Relaxed structures: Fm-3m MgS(100) on I-42d CuBS2(101)

4 cells of MgS(100) on 2 of CuBS2(101), with [001] along [010]; the film is strained by −0.6% and −4.0% in the plane and +1.7% along its normal. The learned potential PET-MAD placed the film on the substrate, for up to three pairs of terminations. DFT then relaxed up to 6 Å on each side of the interface, with the rest of the substrate held and the rest of the film rigid, and the same atoms of each slab alone.

The interface (20 B, 20 Cu, 28 Mg and 68 S atoms), relaxed in r2SCAN+rVV10:
136
Lattice="4.9743 0 0 0 10.2938 0 0 0 53.76" pbc="T T F"
S 1.211 3.147 7.348
S 3.699 8.294 7.348
S 3.466 1.064 7.977
S 0.979 6.211 7.977
B 0.268 4.503 8.165
B 2.755 9.65 8.165
B 2.464 2.561 8.653
B 4.951 7.708 8.653
S 3.653 4.152 8.995
S 1.166 9.299 8.995
Cu 4.912 0.728 9.723
Cu 2.424 5.875 9.723
S 1.515 2.241 10.311
S 4.003 7.388 10.311
Cu 0.007 3.855 10.804
Cu 2.494 9.002 10.804
S 3.728 0.425 11.618
S 1.241 5.572 11.618
B 2.484 1.873 11.936
B 4.971 7.02 11.936
S 3.468 3.468 12.472
S 0.981 8.615 12.472
B 2.487 5.055 13.016
B 0 10.202 13.016
S 1.244 1.368 13.33
S 3.731 6.515 13.33
Cu 0 3.083 14.105
Cu 2.487 8.229 14.105
S 1.507 4.67 14.649
S 3.994 9.817 14.649
Cu 2.487 1.11 15.194
Cu 0 6.257 15.194
S 3.731 2.824 15.968
S 1.244 7.971 15.968
B 2.487 4.284 16.282
B 0 9.431 16.282
S 0.981 0.725 16.827
S 3.468 5.872 16.827
B 0 2.312 17.371
B 2.487 7.459 17.371
S 1.244 3.772 17.685
S 3.731 8.919 17.685
Cu 2.487 0.339 18.46
Cu 0 5.486 18.46
S 3.994 1.927 19.004
S 1.507 7.073 19.004
Cu 2.487 3.514 19.549
Cu 0 8.661 19.549
S 1.244 0.081 20.323
S 3.731 5.228 20.323
B 0 1.541 20.637
B 2.487 6.688 20.637
S 0.981 3.128 21.182
S 3.468 8.275 21.182
B 0 4.716 21.726
B 2.487 9.863 21.726
S 3.731 1.029 22.04
S 1.244 6.176 22.04
Cu 2.487 2.743 22.815
Cu 0 7.89 22.815
S 3.983 4.335 23.344
S 1.504 9.472 23.391
Cu 4.927 0.731 23.94
Cu 2.467 5.904 23.917
S 1.228 2.472 24.604
S 3.719 7.628 24.664
B 4.973 3.914 24.959
B 2.495 9.068 25.039
S 0.954 5.508 25.526
S 3.442 0.361 25.598
B 2.399 1.98 26.046
B 4.918 7.12 26.08
S 3.74 3.39 26.352
S 1.226 8.541 26.469
Cu 0.203 0.188 26.949
Cu 2.648 5.254 26.855
S 1.653 1.686 27.735
S 4.153 6.656 27.737
Cu 0.075 3.147 28.219
Cu 2.142 7.446 28.183
S 4.442 4.041 30.213
Mg 4.453 6.745 30.313
S 1.944 6.718 30.369
S 4.449 9.308 30.466
Mg 1.953 4.039 30.558
Mg 4.449 1.508 30.7
Mg 1.961 9.334 30.66
S 1.967 1.534 30.815
S 1.975 4.17 33.134
S 4.45 6.659 33.074
Mg 4.454 9.249 33.102
Mg 4.463 4.118 33.2
Mg 1.964 6.705 33.168
S 1.967 9.227 33.223
Mg 1.968 1.541 33.264
S 4.456 1.564 33.266
S 1.968 1.545 35.823
Mg 4.455 1.545 35.823
Mg 1.968 4.118 35.823
S 4.455 4.118 35.823
S 1.968 6.692 35.823
Mg 4.455 6.692 35.823
Mg 1.968 9.265 35.823
S 4.455 9.265 35.823
Mg 1.968 1.545 38.456
S 4.455 1.545 38.456
S 1.968 4.118 38.456
Mg 4.455 4.118 38.456
Mg 1.968 6.692 38.456
S 4.455 6.692 38.456
S 1.968 9.265 38.456
Mg 4.455 9.265 38.456
S 1.968 1.545 41.09
Mg 4.455 1.545 41.09
Mg 1.968 4.118 41.09
S 4.455 4.118 41.09
S 1.968 6.692 41.09
Mg 4.455 6.692 41.09
Mg 1.968 9.265 41.09
S 4.455 9.265 41.09
S 4.455 1.542 43.689
S 1.967 4.115 43.689
S 4.455 6.689 43.689
S 1.967 9.262 43.689
Mg 1.967 1.543 43.778
Mg 4.454 4.117 43.778
Mg 1.967 6.69 43.778
Mg 4.454 9.264 43.778
Mg 4.454 1.543 46.223
Mg 1.967 4.117 46.223
Mg 4.454 6.69 46.223
Mg 1.967 9.263 46.223
S 1.968 1.541 46.421
S 4.455 4.115 46.421
S 1.968 6.688 46.421
S 4.455 9.262 46.421

The strained slab of Fm-3m MgS(100) alone (28 Mg and 28 S atoms), relaxed in r2SCAN+rVV10:
56
Lattice="4.9743 0 0 0 10.2938 0 0 0 30.24" pbc="T T F"
S 1.976 1.542 7.142
S 4.463 4.115 7.142
S 1.976 6.689 7.142
S 4.463 9.262 7.142
Mg 4.463 1.542 7.343
Mg 1.976 4.116 7.343
Mg 4.463 6.689 7.343
Mg 1.976 9.263 7.343
Mg 1.977 1.544 9.803
Mg 4.464 4.117 9.803
Mg 1.977 6.691 9.803
Mg 4.464 9.264 9.803
S 4.464 1.544 9.872
S 1.977 4.117 9.872
S 4.464 6.691 9.872
S 1.977 9.264 9.872
S 1.978 1.548 12.486
Mg 4.465 1.548 12.486
Mg 1.978 4.122 12.486
S 4.465 4.122 12.486
S 1.978 6.695 12.486
Mg 4.465 6.695 12.486
Mg 1.978 9.268 12.486
S 4.465 9.268 12.486
Mg 1.978 1.548 15.12
S 4.465 1.548 15.12
S 1.978 4.122 15.12
Mg 4.465 4.122 15.12
Mg 1.978 6.695 15.12
S 4.465 6.695 15.12
S 1.978 9.268 15.12
Mg 4.465 9.268 15.12
S 1.978 1.548 17.753
Mg 4.465 1.548 17.753
Mg 1.978 4.122 17.753
S 4.465 4.122 17.753
S 1.978 6.695 17.753
Mg 4.465 6.695 17.753
Mg 1.978 9.268 17.753
S 4.465 9.268 17.753
Mg 1.977 1.547 20.442
S 4.465 1.545 20.352
S 1.978 4.119 20.352
Mg 4.464 4.12 20.442
Mg 1.977 6.694 20.442
S 4.465 6.692 20.352
S 1.978 9.266 20.352
Mg 4.464 9.267 20.442
Mg 4.464 1.547 22.887
Mg 1.977 4.12 22.887
Mg 4.464 6.693 22.887
Mg 1.977 9.267 22.887
S 1.978 1.545 23.084
S 4.465 4.118 23.084
S 1.978 6.692 23.084
S 4.465 9.265 23.084

The interface (20 B, 20 Cu, 28 Mg and 68 S atoms), relaxed in r2SCAN+rVV10:
136
Lattice="4.9743 0 0 0 10.2938 0 0 0 53.76" pbc="T T F"
S 4.327 5.088 7.176
S 1.839 10.235 7.176
Cu 2.574 3.954 7.327
Cu 0.087 9.101 7.327
Cu 0.241 1.209 8.148
Cu 2.728 6.356 8.148
S 1.191 3.138 8.697
S 3.678 8.284 8.697
B 4.929 4.648 8.942
B 2.442 9.795 8.942
S 3.47 1.075 9.513
S 0.982 6.222 9.513
B 2.497 2.661 10.074
B 0.01 7.808 10.074
S 3.721 4.126 10.384
S 1.234 9.273 10.384
Cu 4.962 0.695 11.156
Cu 2.475 5.842 11.156
S 1.515 2.265 11.7
S 4.002 7.412 11.7
Cu 0 3.853 12.244
Cu 2.487 9 12.244
S 3.731 0.42 13.018
S 1.244 5.567 13.018
B 2.487 1.881 13.332
B 0 7.027 13.332
S 3.468 3.468 13.877
S 0.981 8.615 13.877
B 2.487 5.055 14.421
B 0 10.202 14.421
S 1.244 1.368 14.735
S 3.731 6.515 14.735
Cu 0 3.083 15.51
Cu 2.487 8.229 15.51
S 1.507 4.67 16.054
S 3.994 9.817 16.054
Cu 2.487 1.11 16.599
Cu 0 6.257 16.599
S 3.731 2.824 17.373
S 1.244 7.971 17.373
B 2.487 4.284 17.688
B 0 9.431 17.688
S 0.981 0.725 18.232
S 3.468 5.872 18.232
B 0 2.312 18.776
B 2.487 7.459 18.776
S 1.244 3.772 19.09
S 3.731 8.919 19.09
Cu 2.487 0.339 19.865
Cu 0 5.486 19.865
S 3.994 1.927 20.409
S 1.507 7.073 20.409
Cu 2.487 3.514 20.954
Cu 0 8.661 20.954
S 1.244 0.081 21.728
S 3.731 5.228 21.728
B 0 1.541 22.043
B 2.487 6.688 22.043
S 0.981 3.128 22.587
S 3.468 8.275 22.587
B 4.967 4.726 23.117
B 2.474 9.865 23.134
S 1.235 6.179 23.446
S 3.726 1.019 23.452
Cu 2.475 2.726 24.263
Cu 4.954 7.885 24.273
S 3.986 4.355 24.719
S 1.505 9.492 24.765
Cu 2.428 5.878 25.334
Cu 4.897 0.708 25.354
S 1.143 2.439 26.035
S 3.643 7.592 26.069
B 4.944 4.038 26.358
B 2.466 9.168 26.427
B 2.742 2.097 26.839
B 0.249 7.226 26.898
S 0.971 5.524 27.049
S 3.455 0.388 27.088
S 3.682 3.456 27.634
S 1.191 8.582 27.721
S 4.074 8.112 30.649
S 1.588 0.436 30.666
S 1.587 5.53 30.702
Mg 1.591 8.128 30.774
Mg 4.076 0.4 30.884
S 4.077 2.969 30.862
Mg 4.073 5.54 30.925
Mg 1.587 2.982 30.962
Mg 1.588 0.398 33.352
S 4.075 0.382 33.429
Mg 4.076 2.969 33.42
Mg 1.588 5.559 33.36
S 4.075 5.563 33.447
S 1.588 8.127 33.381
Mg 4.075 8.121 33.35
S 1.588 2.975 33.476
S 1.588 0.402 36.052
Mg 4.075 0.402 36.052
Mg 1.588 2.975 36.052
S 4.075 2.975 36.052
S 1.588 5.549 36.052
Mg 4.075 5.549 36.052
Mg 1.588 8.122 36.052
S 4.075 8.122 36.052
Mg 1.588 0.402 38.685
S 4.075 0.402 38.685
S 1.588 2.975 38.685
Mg 4.075 2.975 38.685
Mg 1.588 5.549 38.685
S 4.075 5.549 38.685
S 1.588 8.122 38.685
Mg 4.075 8.122 38.685
S 1.588 0.402 41.319
Mg 4.075 0.402 41.319
Mg 1.588 2.975 41.319
S 4.075 2.975 41.319
S 1.588 5.549 41.319
Mg 4.075 5.549 41.319
Mg 1.588 8.122 41.319
S 4.075 8.122 41.319
S 4.075 0.399 43.918
S 1.587 2.972 43.918
S 4.075 5.546 43.918
S 1.587 8.119 43.918
Mg 1.587 0.4 44.007
Mg 4.074 2.974 44.007
Mg 1.587 5.547 44.007
Mg 4.074 8.121 44.007
Mg 4.074 0.4 46.452
Mg 1.587 2.974 46.452
Mg 4.074 5.547 46.452
Mg 1.587 8.12 46.452
S 1.588 0.398 46.65
S 4.075 2.972 46.65
S 1.588 5.545 46.65
S 4.075 8.119 46.65
